Relaxed structures from a DFT study of a stack of α-In2Se3-type In2S3 (fourfold side down), α-In2Se3-type In2S3 (fourfold side up) and α-In2Se3-type In2S3 (fourfold side down) (bottom to top) in AbBcA BcAaB AbBcA stacking; sites lettered from the bottom, anions in capitals

They can include metastable forms, forms that only their symmetry keeps from distorting, and reference structures, such as a clean host or a free molecule. Many lattices were held, and may come from another functional.

A free-standing sheet (6 In and 9 S atoms), relaxed in r2SCAN+rVV10:
15
Lattice="3.3495 -1.9338 0 3.3495 1.9338 0 0 0 40" pbc="T T F"
S 0 0 7.474
In 2.233 0 8.621
S 2.233 0 11.005
In 4.466 0 12.633
S 0 0 13.835
S 2.233 0 16.792
In 4.466 0 17.993
S 0 0 19.621
In 0 0 22.005
S 2.233 0 23.147
S 0 0 26.198
In 2.233 0 27.34
S 2.233 0 29.723
In 4.466 0 31.353
S 0 0 32.555

A free-standing sheet (6 In and 9 S atoms), relaxed in rev-vdW-DF2:
15
Lattice="3.3693 -1.9453 0 3.3693 1.9453 0 0 0 40" pbc="T T F"
S 0 0 7.483
In 2.246 0 8.648
S 2.246 0 11.055
In 4.492 0 12.679
S 0 0 13.902
S 2.246 0 16.734
In 4.492 0 17.957
S 0 0 19.581
In 0 0 21.988
S 2.246 0 23.151
S 0 0 26.156
In 2.246 0 27.319
S 2.246 0 29.725
In 4.492 0 31.351
S 0 0 32.573

A free-standing sheet (6 In and 9 S atoms), relaxed in optB86b-vdW:
15
Lattice="3.3621 -1.9411 0 3.3621 1.9411 0 0 0 40" pbc="T T F"
S 0 0 7.469
In 2.241 0 8.638
S 2.241 0 11.042
In 4.483 0 12.667
S 0 0 13.892
S 2.241 0 16.737
In 4.483 0 17.962
S 0 0 19.587
In 0 0 21.991
S 2.241 0 23.158
S 0 0 26.162
In 2.241 0 27.329
S 2.241 0 29.732
In 4.483 0 31.358
S 0 0 32.582

A free-standing sheet (6 In and 9 S atoms), relaxed in LDA:
15
Lattice="3.3121 -1.9122 0 3.3121 1.9122 0 0 0 40" pbc="T T F"
S 0 0 7.759
In 2.208 0 8.909
S 2.208 0 11.282
In 4.416 0 12.871
S 0 0 14.082
S 2.208 0 16.777
In 4.416 0 17.988
S 0 0 19.577
In 0 0 21.95
S 2.208 0 23.1
S 0 0 25.982
In 2.208 0 27.131
S 2.208 0 29.504
In 4.416 0 31.095
S 0 0 32.301
